Relaxed crystal structures

HgAl2Se4 (I-4), relaxed in HSE06+D3:
{"group": "I-4", "cell": {"a": 5.679, "c": 10.66}, "sites": [["Hg", "2a", 0, 0, 0], ["Al", "2b", 0, 0, 0.5], ["Al", "2c", 0, 0.5, 0.25], ["Se", "8g", 0.2222, 0.2387, 0.6403]]}

Mg2SnSe4 (I-4), relaxed in HSE06+D3:
{"group": "I-4", "cell": {"a": 5.677, "c": 11.432}, "sites": [["Sn", "2a", 0, 0, 0], ["Mg", "2b", 0, 0, 0.5], ["Mg", "2c", 0, 0.5, 0.25], ["Se", "8g", 0.2303, 0.2759, 0.6357]]}

MgIn2Se4 (R3m), relaxed in HSE06+D3:
{"group": "R3m", "cell": {"a": 4.082, "c": 37.836}, "sites": [["In", "3a", 0, 0, 0], ["In", "3a", 0, 0, 0.7747], ["Mg", "3a", 0, 0, 0.2277], ["Se", "3a", 0, 0, 0.707], ["Se", "3a", 0, 0, 0.1365], ["Se", "3a", 0, 0, 0.2986], ["Se", "3a", 0, 0, 0.8752]]}
